Relaxed structures from a DFT study of an adlayer of atomic N on Al/Rh-terminated RhAl(110)

They can include metastable forms and reference structures, such as a clean host or a free molecule. Learned potentials proposed many of the starting structures, and made any amorphous part.

A slab (Al32NRh32), relaxed in rev-vdW-DF2 with the first 32 atoms held:
65
Lattice="10.3569 0 0 -3.4523 9.7646 0 0 0 22.5" pbc="T T F"
Rh 0.863 1.221 6
Al 3.452 1.221 6
Rh 6.042 1.221 6
Al 8.631 1.221 6
Al 0 3.662 6
Rh 2.589 3.662 6
Al 5.178 3.662 6
Rh 7.768 3.662 6
Rh -0.863 6.103 6
Al 1.726 6.103 6
Rh 4.315 6.103 6
Al 6.905 6.103 6
Al -1.726 8.544 6
Rh 0.863 8.544 6
Al 3.452 8.544 6
Rh 6.042 8.544 6
Al 0 0 8.114
Rh 2.589 0 8.114
Al 5.178 0 8.114
Rh 7.768 0 8.114
Rh -0.863 2.441 8.114
Al 1.726 2.441 8.114
Rh 4.315 2.441 8.114
Al 6.905 2.441 8.114
Al -1.726 4.882 8.114
Rh 0.863 4.882 8.114
Al 3.452 4.882 8.114
Rh 6.042 4.882 8.114
Rh -2.589 7.324 8.114
Al 0 7.324 8.114
Rh 2.589 7.324 8.114
Al 5.179 7.324 8.114
Rh 0.862 1.219 10.177
Al 3.451 1.234 10.246
Rh 6.041 1.22 10.183
Al 8.631 1.206 10.247
Rh 7.79 3.645 10.203
Al 0.013 3.665 10.246
Rh 2.591 3.665 10.201
Al 5.188 3.67 10.234
Rh -0.864 6.102 10.183
Al 1.731 6.114 10.234
Rh 4.315 6.102 10.187
Al 6.899 6.09 10.234
Al -1.74 8.54 10.246
Al 3.442 8.534 10.234
Rh 6.038 8.539 10.201
Rh 0.84 8.559 10.203
Rh 2.56 0.02 12.229
Rh -0.834 2.422 12.23
Rh 4.362 2.462 12.24
Rh 0.868 4.933 12.24
Rh 6.062 4.868 12.245
Rh 2.57 7.338 12.245
Rh 7.762 7.274 12.24
Rh 4.27 9.743 12.24
Al 6.947 2.445 12.433
Al 8.64 4.843 12.433
Al -0.011 7.364 12.433
Al 1.685 9.76 12.433
Al 1.879 2.656 12.548
Al 3.491 4.937 12.467
Al 5.14 7.269 12.469
Al 6.752 9.551 12.544
N 0.863 1.22 13.05

A slab (Al32NRh32), relaxed in rev-vdW-DF2 with the first 32 atoms held:
65
Lattice="10.3569 0 0 -3.4523 9.7646 0 0 0 22.5" pbc="T T F"
Rh 0.863 1.221 6
Al 3.452 1.221 6
Rh 6.042 1.221 6
Al 8.631 1.221 6
Al 0 3.662 6
Rh 2.589 3.662 6
Al 5.178 3.662 6
Rh 7.768 3.662 6
Rh -0.863 6.103 6
Al 1.726 6.103 6
Rh 4.315 6.103 6
Al 6.905 6.103 6
Al -1.726 8.544 6
Rh 0.863 8.544 6
Al 3.452 8.544 6
Rh 6.042 8.544 6
Al 0 0 8.114
Rh 2.589 0 8.114
Al 5.178 0 8.114
Rh 7.768 0 8.114
Rh -0.863 2.441 8.114
Al 1.726 2.441 8.114
Rh 4.315 2.441 8.114
Al 6.905 2.441 8.114
Al -1.726 4.882 8.114
Rh 0.863 4.882 8.114
Al 3.452 4.882 8.114
Rh 6.042 4.882 8.114
Rh -2.589 7.324 8.114
Al 0 7.324 8.114
Rh 2.589 7.324 8.114
Al 5.179 7.324 8.114
Rh 0.876 1.211 10.177
Rh 6.034 1.232 10.184
Al 8.625 1.225 10.224
Rh 2.603 3.653 10.177
Al 5.181 3.66 10.242
Rh 7.762 3.688 10.237
Rh -0.891 6.101 10.237
Al 1.719 6.104 10.224
Rh 4.313 6.09 10.188
Al 6.895 6.109 10.219
Al -1.724 8.54 10.242
Rh 0.851 8.547 10.184
Al 3.438 8.554 10.235
Rh 6.053 8.55 10.188
Al 3.453 1.219 10.257
Al 0.009 3.655 10.252
Rh 7.739 0.03 12.236
Rh -0.832 2.366 12.236
Rh 0.942 4.877 12.235
Rh 2.551 7.34 12.236
Rh 4.332 2.477 12.257
Rh 6.014 4.998 12.327
Rh 7.649 7.313 12.326
Rh -0.89 9.736 12.257
Al 5.156 0.017 12.432
Al 1.741 2.429 12.419
Al 6.926 2.458 12.43
Al -0.009 7.295 12.428
Al 5.051 7.412 12.382
Al 3.46 4.916 12.467
Al 6.876 9.745 12.466
Al -1.447 4.684 12.679
N 7.532 5.66 13.395

A slab (Al32N4Rh32), relaxed in rev-vdW-DF2 with the first 32 atoms held:
68
Lattice="10.3569 0 0 -3.4523 9.7646 0 0 0 22.5" pbc="T T F"
Rh 0.863 1.221 6
Al 3.452 1.221 6
Rh 6.042 1.221 6
Al 8.631 1.221 6
Al 0 3.662 6
Rh 2.589 3.662 6
Al 5.178 3.662 6
Rh 7.768 3.662 6
Rh -0.863 6.103 6
Al 1.726 6.103 6
Rh 4.315 6.103 6
Al 6.905 6.103 6
Al -1.726 8.544 6
Rh 0.863 8.544 6
Al 3.452 8.544 6
Rh 6.042 8.544 6
Al 0 0 8.114
Rh 2.589 0 8.114
Al 5.178 0 8.114
Rh 7.768 0 8.114
Rh -0.863 2.441 8.114
Al 1.726 2.441 8.114
Rh 4.315 2.441 8.114
Al 6.905 2.441 8.114
Al -1.726 4.882 8.114
Rh 0.863 4.882 8.114
Al 3.452 4.882 8.114
Rh 6.042 4.882 8.114
Rh -2.589 7.324 8.114
Al 0 7.324 8.114
Rh 2.589 7.324 8.114
Al 5.179 7.324 8.114
Rh 0.862 1.219 10.165
Al 3.451 1.22 10.226
Rh 6.04 1.219 10.165
Al 8.63 1.22 10.226
Al 0 3.66 10.226
Rh 2.589 3.661 10.227
Al 5.178 3.66 10.226
Rh 7.767 3.661 10.227
Rh -0.864 6.101 10.165
Al 1.725 6.102 10.226
Rh 4.314 6.101 10.165
Al 6.904 6.102 10.226
Al -1.726 8.543 10.226
Rh 0.863 8.544 10.227
Al 3.452 8.543 10.226
Rh 6.041 8.544 10.227
Rh 2.558 0.021 12.214
Rh 7.737 0.021 12.214
Rh -0.834 2.419 12.214
Rh 4.345 2.419 12.214
Rh 0.832 4.903 12.214
Rh 6.01 4.903 12.214
Rh -2.559 7.301 12.214
Rh 2.619 7.301 12.214
Al 1.843 2.607 12.5
Al 7.021 2.607 12.501
Al 3.336 4.717 12.497
Al 8.513 4.718 12.496
Al 0.117 7.49 12.5
Al 5.296 7.488 12.5
Al 1.609 9.6 12.497
Al 6.787 9.6 12.497
N 0.865 1.219 13.135
N 6.042 1.22 13.135
N -0.861 6.101 13.134
N 4.314 6.104 13.135

A slab (Al32N4Rh32), relaxed in rev-vdW-DF2 with the first 32 atoms held:
68
Lattice="10.3569 0 0 -3.4523 9.7646 0 0 0 22.5" pbc="T T F"
Rh 0.863 1.221 6
Al 3.452 1.221 6
Rh 6.042 1.221 6
Al 8.631 1.221 6
Al 0 3.662 6
Rh 2.589 3.662 6
Al 5.178 3.662 6
Rh 7.768 3.662 6
Rh -0.863 6.103 6
Al 1.726 6.103 6
Rh 4.315 6.103 6
Al 6.905 6.103 6
Al -1.726 8.544 6
Rh 0.863 8.544 6
Al 3.452 8.544 6
Rh 6.042 8.544 6
Al 0 0 8.114
Rh 2.589 0 8.114
Al 5.178 0 8.114
Rh 7.768 0 8.114
Rh -0.863 2.441 8.114
Al 1.726 2.441 8.114
Rh 4.315 2.441 8.114
Al 6.905 2.441 8.114
Al -1.726 4.882 8.114
Rh 0.863 4.882 8.114
Al 3.452 4.882 8.114
Rh 6.042 4.882 8.114
Rh -2.589 7.324 8.114
Al 0 7.324 8.114
Rh 2.589 7.324 8.114
Al 5.179 7.324 8.114
Rh 6.062 1.206 10.138
Rh 0.87 1.22 10.176
Al 3.446 1.233 10.243
Al 8.643 1.232 10.227
Al 0.009 3.67 10.238
Al 5.164 3.664 10.244
Rh 7.769 3.658 10.219
Rh -0.864 6.104 10.154
Al 1.722 6.091 10.238
Rh 4.319 6.097 10.176
Al 6.9 6.106 10.204
Al -1.73 8.548 10.204
Rh 0.867 8.544 10.219
Al 3.446 8.528 10.227
Rh 6.03 8.552 10.191
Rh 2.585 3.665 10.279
Rh 7.741 0.019 12.19
Rh 4.48 2.325 12.207
Rh -0.813 2.426 12.214
Rh 6.074 4.91 12.22
Rh -2.567 7.309 12.189
Rh 2.621 7.281 12.214
Rh -0.878 9.725 12.22
Rh 0.783 4.939 12.268
Al -1.711 4.9 12.36
Al -0.011 7.303 12.36
Al 7.09 2.636 12.547
Al 5.304 7.511 12.464
Al 1.605 9.525 12.547
Al 6.77 9.584 12.463
Al 2.039 2.473 12.845
Al 3.526 4.577 12.846
N 0.818 1.189 13.089
N 6.1 1.18 13.086
N 4.331 6.156 13.09
N 1.938 4.122 13.642

A slab (Al32N6Rh32), relaxed in rev-vdW-DF2 with the first 32 atoms held:
70
Lattice="10.3569 0 0 -3.4523 9.7646 0 0 0 22.5" pbc="T T F"
Rh 0.863 1.221 6
Al 3.452 1.221 6
Rh 6.042 1.221 6
Al 8.631 1.221 6
Al 0 3.662 6
Rh 2.589 3.662 6
Al 5.178 3.662 6
Rh 7.768 3.662 6
Rh -0.863 6.103 6
Al 1.726 6.103 6
Rh 4.315 6.103 6
Al 6.905 6.103 6
Al -1.726 8.544 6
Rh 0.863 8.544 6
Al 3.452 8.544 6
Rh 6.042 8.544 6
Al 0 0 8.114
Rh 2.589 0 8.114
Al 5.178 0 8.114
Rh 7.768 0 8.114
Rh -0.863 2.441 8.114
Al 1.726 2.441 8.114
Rh 4.315 2.441 8.114
Al 6.905 2.441 8.114
Al -1.726 4.882 8.114
Rh 0.863 4.882 8.114
Al 3.452 4.882 8.114
Rh 6.042 4.882 8.114
Rh -2.589 7.324 8.114
Al 0 7.324 8.114
Rh 2.589 7.324 8.114
Al 5.179 7.324 8.114
Rh 0.864 1.187 10.146
Rh 2.61 3.684 10.127
Rh 6.024 1.245 10.21
Al 8.623 1.213 10.197
Rh 7.774 3.644 10.221
Al -0.004 3.655 10.229
Al 5.181 3.675 10.243
Rh -0.851 6.101 10.232
Al 1.715 6.113 10.219
Rh 4.319 6.112 10.179
Al 6.908 6.088 10.237
Rh 6.044 8.527 10.166
Rh 0.834 8.565 10.219
Al 3.443 8.561 10.188
Al 3.426 1.25 10.259
Al -1.74 8.524 10.263
Rh 2.572 0.031 12.24
Rh -0.646 2.297 12.215
Rh 4.26 2.496 12.224
Rh 1.052 4.674 12.215
Rh 2.613 7.359 12.175
Rh 4.329 9.755 12.192
Rh 6.001 4.902 12.254
Rh 7.693 7.289 12.265
Al 5.158 7.32 12.354
Al 5.305 0.242 12.464
Al 7.038 2.372 12.472
Al 3.569 5.092 12.485
Al 6.811 9.566 12.461
Al -0.006 6.907 12.644
N 0.793 8.553 12.727
N 1.062 0.968 13.267
N 2.827 3.629 13.287
N 7.09 3.86 13.531
Al -1.641 4.661 13.649
N -1.49 6.471 13.618
Al 1.418 2.646 13.815
N -0.11 3.669 13.755

A slab (Al32N6Rh32), relaxed in rev-vdW-DF2 with the first 32 atoms held:
70
Lattice="10.3569 0 0 -3.4523 9.7646 0 0 0 22.5" pbc="T T F"
Rh 0.863 1.221 6
Al 3.452 1.221 6
Rh 6.042 1.221 6
Al 8.631 1.221 6
Al 0 3.662 6
Rh 2.589 3.662 6
Al 5.178 3.662 6
Rh 7.768 3.662 6
Rh -0.863 6.103 6
Al 1.726 6.103 6
Rh 4.315 6.103 6
Al 6.905 6.103 6
Al -1.726 8.544 6
Rh 0.863 8.544 6
Al 3.452 8.544 6
Rh 6.042 8.544 6
Al 0 0 8.114
Rh 2.589 0 8.114
Al 5.178 0 8.114
Rh 7.768 0 8.114
Rh -0.863 2.441 8.114
Al 1.726 2.441 8.114
Rh 4.315 2.441 8.114
Al 6.905 2.441 8.114
Al -1.726 4.882 8.114
Rh 0.863 4.882 8.114
Al 3.452 4.882 8.114
Rh 6.042 4.882 8.114
Rh -2.589 7.324 8.114
Al 0 7.324 8.114
Rh 2.589 7.324 8.114
Al 5.179 7.324 8.114
Rh 0.85 1.193 10.127
Rh 2.623 3.672 10.146
Rh 6.013 1.241 10.218
Al 8.618 1.228 10.219
Al 0.005 3.668 10.23
Rh 7.774 3.651 10.233
Rh -0.843 6.102 10.222
Al 1.731 6.112 10.197
Rh 4.333 6.106 10.166
Al 6.92 6.104 10.237
Al -1.737 8.537 10.244
Al 3.434 8.547 10.188
Rh 6.034 8.537 10.179
Rh 0.835 8.552 10.21
Al 3.417 1.235 10.259
Al 5.194 3.68 10.264
Rh 2.521 0.033 12.224
Rh -0.604 2.332 12.216
Rh 4.28 2.446 12.24
Rh 1.071 4.727 12.216
Rh 2.602 7.313 12.191
Rh 4.29 9.731 12.176
Rh 6.05 4.964 12.266
Rh 7.736 7.354 12.254
Al 5.175 7.344 12.354
Al 3.609 5.036 12.46
Al 0.11 7.221 12.47
Al 1.542 9.564 12.464
Al 6.747 9.584 12.486
Al 7.295 2.585 12.646
N 6.012 1.282 12.734
N 0.976 1.005 13.289
N 2.893 3.558 13.268
N -1.275 6.675 13.531
N 7.213 4.13 13.619
Al -1.488 4.875 13.647
Al 1.432 2.662 13.817
N -0.041 3.762 13.754

A slab (Al32N6Rh32), relaxed in rev-vdW-DF2 with the first 32 atoms held:
70
Lattice="10.3569 0 0 -3.4523 9.7646 0 0 0 22.5" pbc="T T F"
Rh 0.863 1.221 6
Al 3.452 1.221 6
Rh 6.042 1.221 6
Al 8.631 1.221 6
Al 0 3.662 6
Rh 2.589 3.662 6
Al 5.178 3.662 6
Rh 7.768 3.662 6
Rh -0.863 6.103 6
Al 1.726 6.103 6
Rh 4.315 6.103 6
Al 6.905 6.103 6
Al -1.726 8.544 6
Rh 0.863 8.544 6
Al 3.452 8.544 6
Rh 6.042 8.544 6
Al 0 0 8.114
Rh 2.589 0 8.114
Al 5.178 0 8.114
Rh 7.768 0 8.114
Rh -0.863 2.441 8.114
Al 1.726 2.441 8.114
Rh 4.315 2.441 8.114
Al 6.905 2.441 8.114
Al -1.726 4.882 8.114
Rh 0.863 4.882 8.114
Al 3.452 4.882 8.114
Rh 6.042 4.882 8.114
Rh -2.589 7.324 8.114
Al 0 7.324 8.114
Rh 2.589 7.324 8.114
Al 5.179 7.324 8.114
Rh 7.767 3.662 10.128
Rh 6.041 8.544 10.126
Rh 0.855 1.224 10.228
Al 3.452 1.22 10.201
Rh 6.05 1.217 10.228
Al 5.169 3.646 10.219
Al 0.009 3.678 10.219
Rh 2.589 3.662 10.193
Rh -0.871 6.106 10.228
Al 1.726 6.103 10.201
Rh 4.323 6.1 10.228
Rh 0.863 8.544 10.193
Al 3.443 8.528 10.219
Al -1.717 8.56 10.219
Al 8.631 1.221 10.252
Al 6.905 6.103 10.252
Rh 2.628 0.049 12.233
Rh 4.277 2.393 12.231
Rh 9.366 2.588 12.168
Rh 6.166 4.737 12.167
Rh 0.902 4.931 12.233
Rh 2.551 7.275 12.231
Rh 7.639 7.471 12.168
Rh 4.442 9.619 12.167
Al 1.678 2.603 12.429
Al 3.498 4.721 12.43
Al -0.047 7.485 12.43
Al 1.772 9.603 12.431
Al -0.021 0.33 12.817
Al 6.923 2.114 12.816
Al -1.747 5.212 12.816
Al 5.198 6.995 12.815
N 7.767 3.663 13.227
N 6.041 8.545 13.226
N 1.505 1.095 13.488
N 5.4 1.347 13.489
N -0.222 5.977 13.488
N 3.674 6.229 13.489

A slab (Al32N8Rh32), relaxed in rev-vdW-DF2 with the first 32 atoms held:
72
Lattice="10.3569 0 0 -3.4523 9.7646 0 0 0 22.5" pbc="T T F"
Rh 0.863 1.221 6
Al 3.452 1.221 6
Rh 6.042 1.221 6
Al 8.631 1.221 6
Al 0 3.662 6
Rh 2.589 3.662 6
Al 5.178 3.662 6
Rh 7.768 3.662 6
Rh -0.863 6.103 6
Al 1.726 6.103 6
Rh 4.315 6.103 6
Al 6.905 6.103 6
Al -1.726 8.544 6
Rh 0.863 8.544 6
Al 3.452 8.544 6
Rh 6.042 8.544 6
Al 0 0 8.114
Rh 2.589 0 8.114
Al 5.178 0 8.114
Rh 7.768 0 8.114
Rh -0.863 2.441 8.114
Al 1.726 2.441 8.114
Rh 4.315 2.441 8.114
Al 6.905 2.441 8.114
Al -1.726 4.882 8.114
Rh 0.863 4.882 8.114
Al 3.452 4.882 8.114
Rh 6.042 4.882 8.114
Rh -2.589 7.324 8.114
Al 0 7.324 8.114
Rh 2.589 7.324 8.114
Al 5.179 7.324 8.114
Rh 0.85 8.52 10.118
Rh 6.065 8.562 10.126
Al 3.472 1.223 10.235
Rh 6.048 1.211 10.22
Al 8.629 1.196 10.234
Al 0.003 3.662 10.182
Rh 2.617 3.659 10.223
Al 5.18 3.664 10.246
Rh 7.749 3.655 10.206
Rh -0.889 6.109 10.18
Al 1.736 6.128 10.209
Rh 4.306 6.109 10.22
Al 6.87 6.114 10.217
Al 3.45 8.54 10.211
Al -1.736 8.56 10.24
Rh 0.872 1.228 10.256
Rh 0.823 4.914 12.148
Rh -0.863 2.481 12.207
Rh 7.706 7.305 12.191
Rh 2.422 7.562 12.233
Rh 4.507 9.489 12.204
Rh -0.688 9.688 12.182
Rh 4.284 2.473 12.268
Rh 6.096 4.877 12.266
Al -1.615 5.066 12.417
Al -0.135 7.179 12.437
N 7.7 3.576 12.534
N 2.627 3.784 12.542
Al 6.882 1.937 12.556
Al 1.776 2.199 12.611
Al 3.501 5.368 12.57
Al 0.272 0.091 12.704
N 6.232 8.407 13.167
N 0.667 8.558 13.288
N 0.332 1.702 13.604
N 5.452 1.657 13.654
N 4.924 5.619 13.682
Al 4.899 7.412 13.831
Al 2.01 9.629 13.836
N 3.472 8.542 13.887

A slab (Al32N8Rh32), relaxed in rev-vdW-DF2 with the first 32 atoms held:
72
Lattice="10.3569 0 0 -3.4523 9.7646 0 0 0 22.5" pbc="T T F"
Rh 0.863 1.221 6
Al 3.452 1.221 6
Rh 6.042 1.221 6
Al 8.631 1.221 6
Al 0 3.662 6
Rh 2.589 3.662 6
Al 5.178 3.662 6
Rh 7.768 3.662 6
Rh -0.863 6.103 6
Al 1.726 6.103 6
Rh 4.315 6.103 6
Al 6.905 6.103 6
Al -1.726 8.544 6
Rh 0.863 8.544 6
Al 3.452 8.544 6
Rh 6.042 8.544 6
Al 0 0 8.114
Rh 2.589 0 8.114
Al 5.178 0 8.114
Rh 7.768 0 8.114
Rh -0.863 2.441 8.114
Al 1.726 2.441 8.114
Rh 4.315 2.441 8.114
Al 6.905 2.441 8.114
Al -1.726 4.882 8.114
Rh 0.863 4.882 8.114
Al 3.452 4.882 8.114
Rh 6.042 4.882 8.114
Rh -2.589 7.324 8.114
Al 0 7.324 8.114
Rh 2.589 7.324 8.114
Al 5.179 7.324 8.114
Rh 6.031 1.204 10.138
Rh -0.852 6.118 10.138
Rh 0.854 1.228 10.177
Al 3.433 1.213 10.241
Al 8.633 1.243 10.208
Al -0.019 3.651 10.208
Rh 7.771 3.66 10.158
Al 1.737 6.102 10.194
Rh 4.345 6.082 10.187
Al 3.457 8.535 10.194
Al -1.725 8.565 10.24
Rh 0.85 8.553 10.159
Rh 2.561 3.651 10.26
Al 5.22 3.665 10.259
Al 6.915 6.063 10.258
Rh 6.042 8.575 10.261
Rh 7.657 0.215 12.214
Rh 4.407 2.396 12.188
Rh 0.625 4.914 12.213
Rh -2.518 7.254 12.187
Rh 2.586 7.325 12.168
Rh 9.349 2.545 12.336
Rh 6.045 4.88 12.338
Rh -0.851 9.756 12.262
Al 3.562 5.06 12.443
Al 5.046 7.162 12.438
Al 0.108 7.485 12.397
Al 1.611 9.609 12.398
N 2.708 3.488 12.613
N 6.243 8.491 12.612
N 5.875 1.3 13.093
N -0.994 6.235 13.09
Al 10.153 0.275 13.417
Al 1.397 2.541 13.417
N 1.503 0.767 13.741
N 8.603 1.192 13.816
Al 7.155 2.353 13.788
N 0.018 3.7 13.815
Al -1.56 4.677 13.785
N 7.086 4.144 13.957

A slab (Al32N8Rh32), relaxed in rev-vdW-DF2 with the first 32 atoms held:
72
Lattice="10.3569 0 0 -3.4523 9.7646 0 0 0 22.5" pbc="T T F"
Rh 0.863 1.221 6
Al 3.452 1.221 6
Rh 6.042 1.221 6
Al 8.631 1.221 6
Al 0 3.662 6
Rh 2.589 3.662 6
Al 5.178 3.662 6
Rh 7.768 3.662 6
Rh -0.863 6.103 6
Al 1.726 6.103 6
Rh 4.315 6.103 6
Al 6.905 6.103 6
Al -1.726 8.544 6
Rh 0.863 8.544 6
Al 3.452 8.544 6
Rh 6.042 8.544 6
Al 0 0 8.114
Rh 2.589 0 8.114
Al 5.178 0 8.114
Rh 7.768 0 8.114
Rh -0.863 2.441 8.114
Al 1.726 2.441 8.114
Rh 4.315 2.441 8.114
Al 6.905 2.441 8.114
Al -1.726 4.882 8.114
Rh 0.863 4.882 8.114
Al 3.452 4.882 8.114
Rh 6.042 4.882 8.114
Rh -2.589 7.324 8.114
Al 0 7.324 8.114
Rh 2.589 7.324 8.114
Al 5.179 7.324 8.114
Rh 0.854 1.198 10.143
Rh 6.018 1.238 10.139
Rh -0.853 6.126 10.12
Al 8.652 1.222 10.209
Al 3.45 1.258 10.238
Rh 7.772 3.647 10.232
Al 0 3.654 10.206
Rh 2.593 3.663 10.215
Al 1.719 6.079 10.189
Rh 4.35 6.076 10.222
Al 6.946 6.088 10.246
Al 3.471 8.544 10.186
Rh 0.853 8.571 10.173
Al 5.184 3.644 10.278
Al -1.742 8.528 10.27
Rh 6.064 8.517 10.26
Rh 7.664 0.09 12.133
Rh 2.527 7.342 12.144
Rh 2.571 0.075 12.189
Rh -0.627 2.395 12.228
Rh 0.615 4.95 12.205
Rh 4.421 2.356 12.299
Rh 6.038 4.948 12.264
Rh -2.48 7.151 12.319
Al 0.072 7.525 12.372
Al 1.6 9.608 12.43
Al 3.055 4.661 12.541
N 4.264 6.012 12.52
Al 7.248 2.632 12.631
Al 5.072 7.618 12.679
Al 6.697 9.638 12.688
N 6.083 1.251 12.952
N 1.039 1.1 13.105
N -0.886 6.199 13.148
N 6.621 8.007 13.544
N 3.272 3.242 13.664
N 7.148 4.13 13.674
Al 1.567 2.681 13.77
Al -1.489 4.625 13.809
N 0.039 3.656 13.896

A slab (Al32N8Rh32), relaxed in rev-vdW-DF2 with the first 32 atoms held:
72
Lattice="10.3569 0 0 -3.4523 9.7646 0 0 0 22.5" pbc="T T F"
Rh 0.863 1.221 6
Al 3.452 1.221 6
Rh 6.042 1.221 6
Al 8.631 1.221 6
Al 0 3.662 6
Rh 2.589 3.662 6
Al 5.178 3.662 6
Rh 7.768 3.662 6
Rh -0.863 6.103 6
Al 1.726 6.103 6
Rh 4.315 6.103 6
Al 6.905 6.103 6
Al -1.726 8.544 6
Rh 0.863 8.544 6
Al 3.452 8.544 6
Rh 6.042 8.544 6
Al 0 0 8.114
Rh 2.589 0 8.114
Al 5.178 0 8.114
Rh 7.768 0 8.114
Rh -0.863 2.441 8.114
Al 1.726 2.441 8.114
Rh 4.315 2.441 8.114
Al 6.905 2.441 8.114
Al -1.726 4.882 8.114
Rh 0.863 4.882 8.114
Al 3.452 4.882 8.114
Rh 6.042 4.882 8.114
Rh -2.589 7.324 8.114
Al 0 7.324 8.114
Rh 2.589 7.324 8.114
Al 5.179 7.324 8.114
Rh 0.843 1.208 10.116
Rh 6.075 1.212 10.235
Al 3.489 1.255 10.213
Rh 7.788 3.644 10.216
Al 0.014 3.687 10.198
Rh 2.593 3.652 10.209
Al 5.196 3.659 10.228
Rh -0.89 6.143 10.167
Al 1.727 6.114 10.188
Rh 4.309 6.079 10.16
Al 6.898 6.069 10.235
Al 3.446 8.516 10.209
Rh 6.042 8.525 10.165
Rh 0.855 8.565 10.248
Al 8.669 1.23 10.255
Al -1.728 8.557 10.268
Rh 2.501 0.244 12.171
Rh -0.508 2.462 12.237
Rh 0.663 5.02 12.161
Rh 2.579 7.268 12.23
Rh 7.614 7.319 12.237
Rh 4.387 9.651 12.191
Rh 4.437 2.442 12.277
Rh 6.01 4.871 12.252
Al 3.331 4.906 12.363
Al 4.995 7.072 12.383
Al 0.012 0.033 12.495
N 6.198 1.236 12.525
Al 7.408 2.583 12.604
Al -0.11 7.696 12.657
Al 1.48 9.728 12.682
N -1.099 6.212 12.838
N 5.946 8.412 13.141
N 1.092 1.249 13.295
N 3.321 3.488 13.521
N 1.424 8.135 13.586
Al 1.626 2.916 13.741
N 7.123 4.043 13.675
Al -1.542 4.669 13.67
N 0.056 3.825 13.871

A slab (Al32N10Rh32), relaxed in rev-vdW-DF2 with the first 32 atoms held:
74
Lattice="10.3569 0 0 -3.4523 9.7646 0 0 0 22.5" pbc="T T F"
Rh 0.863 1.221 6
Al 3.452 1.221 6
Rh 6.042 1.221 6
Al 8.631 1.221 6
Al 0 3.662 6
Rh 2.589 3.662 6
Al 5.178 3.662 6
Rh 7.768 3.662 6
Rh -0.863 6.103 6
Al 1.726 6.103 6
Rh 4.315 6.103 6
Al 6.905 6.103 6
Al -1.726 8.544 6
Rh 0.863 8.544 6
Al 3.452 8.544 6
Rh 6.042 8.544 6
Al 0 0 8.114
Rh 2.589 0 8.114
Al 5.178 0 8.114
Rh 7.768 0 8.114
Rh -0.863 2.441 8.114
Al 1.726 2.441 8.114
Rh 4.315 2.441 8.114
Al 6.905 2.441 8.114
Al -1.726 4.882 8.114
Rh 0.863 4.882 8.114
Al 3.452 4.882 8.114
Rh 6.042 4.882 8.114
Rh -2.589 7.324 8.114
Al 0 7.324 8.114
Rh 2.589 7.324 8.114
Al 5.179 7.324 8.114
Rh 0.874 1.202 10.139
Rh 6.03 1.239 10.138
Rh -0.874 6.121 10.139
Rh 4.327 6.085 10.138
Al 3.454 1.22 10.233
Al 8.63 1.221 10.206
Al 0 3.662 10.164
Rh 2.61 3.654 10.209
Rh 7.747 3.669 10.209
Al 1.728 6.103 10.206
Al 6.904 6.103 10.233
Al 3.452 8.544 10.165
Rh 6.061 8.537 10.208
Rh 0.843 8.551 10.208
Al 5.179 3.663 10.311
Al -1.726 8.545 10.308
Rh -0.687 2.43 12.149
Rh 0.689 4.894 12.149
Rh 7.591 0.013 12.15
Rh 2.768 7.31 12.152
Rh 2.539 0.152 12.292
Rh 4.367 2.289 12.294
Rh 5.99 5.038 12.296
Rh 7.819 7.175 12.291
Al 7.202 2.645 12.553
Al 3.156 4.68 12.554
Al 0.299 7.526 12.55
Al 6.606 9.563 12.552
N 0.893 1.151 12.858
N 6.013 1.292 12.866
N 4.345 6.032 12.87
N -0.893 6.174 12.856
Al 1.495 2.689 13.635
N 3.224 3.183 13.615
N 7.134 4.142 13.614
Al -1.494 4.636 13.634
Al 4.949 7.573 13.64
N 6.678 8.068 13.616
N 0.228 9.021 13.615
Al 1.956 9.517 13.638
N 0 3.662 13.899
N 3.453 8.546 13.899

A slab (Al32N10Rh32), relaxed in rev-vdW-DF2 with the first 32 atoms held:
74
Lattice="10.3569 0 0 -3.4523 9.7646 0 0 0 22.5" pbc="T T F"
Rh 0.863 1.221 6
Al 3.452 1.221 6
Rh 6.042 1.221 6
Al 8.631 1.221 6
Al 0 3.662 6
Rh 2.589 3.662 6
Al 5.178 3.662 6
Rh 7.768 3.662 6
Rh -0.863 6.103 6
Al 1.726 6.103 6
Rh 4.315 6.103 6
Al 6.905 6.103 6
Al -1.726 8.544 6
Rh 0.863 8.544 6
Al 3.452 8.544 6
Rh 6.042 8.544 6
Al 0 0 8.114
Rh 2.589 0 8.114
Al 5.178 0 8.114
Rh 7.768 0 8.114
Rh -0.863 2.441 8.114
Al 1.726 2.441 8.114
Rh 4.315 2.441 8.114
Al 6.905 2.441 8.114
Al -1.726 4.882 8.114
Rh 0.863 4.882 8.114
Al 3.452 4.882 8.114
Rh 6.042 4.882 8.114
Rh -2.589 7.324 8.114
Al 0 7.324 8.114
Rh 2.589 7.324 8.114
Al 5.179 7.324 8.114
Rh 6.042 1.221 10.11
Rh 4.315 6.103 10.11
Rh 0.864 1.22 10.21
Al 3.481 1.218 10.228
Al 8.603 1.222 10.228
Al -0.001 3.661 10.221
Rh 2.594 3.651 10.214
Al 5.178 3.663 10.209
Rh 7.763 3.672 10.214
Rh -0.863 6.103 10.211
Al 1.755 6.101 10.228
Al 6.876 6.105 10.228
Al -1.726 8.544 10.221
Rh 0.869 8.533 10.214
Al 3.453 8.545 10.208
Rh 6.036 8.555 10.214
Rh 2.589 0.013 12.225
Rh 7.514 0.077 12.201
Rh 4.57 2.365 12.201
Rh 9.495 2.427 12.225
Rh 0.862 4.895 12.225
Rh 5.788 4.961 12.202
Rh 2.845 7.247 12.202
Rh 7.767 7.31 12.226
N 0.863 1.219 12.443
N -0.863 6.104 12.442
Al 2.098 2.574 12.523
Al 8.258 4.748 12.524
Al 0.375 7.456 12.524
Al 6.531 9.63 12.524
N 6.041 1.221 13.134
N 4.315 6.103 13.136
Al 6.74 2.766 13.744
N 8.447 3.323 13.655
N 1.91 3.999 13.654
Al 3.617 4.557 13.743
Al 5.014 7.648 13.748
N 6.72 8.205 13.655
N 0.185 8.882 13.653
Al 1.892 9.44 13.744
N 5.179 3.662 13.896
N 3.453 8.545 13.898
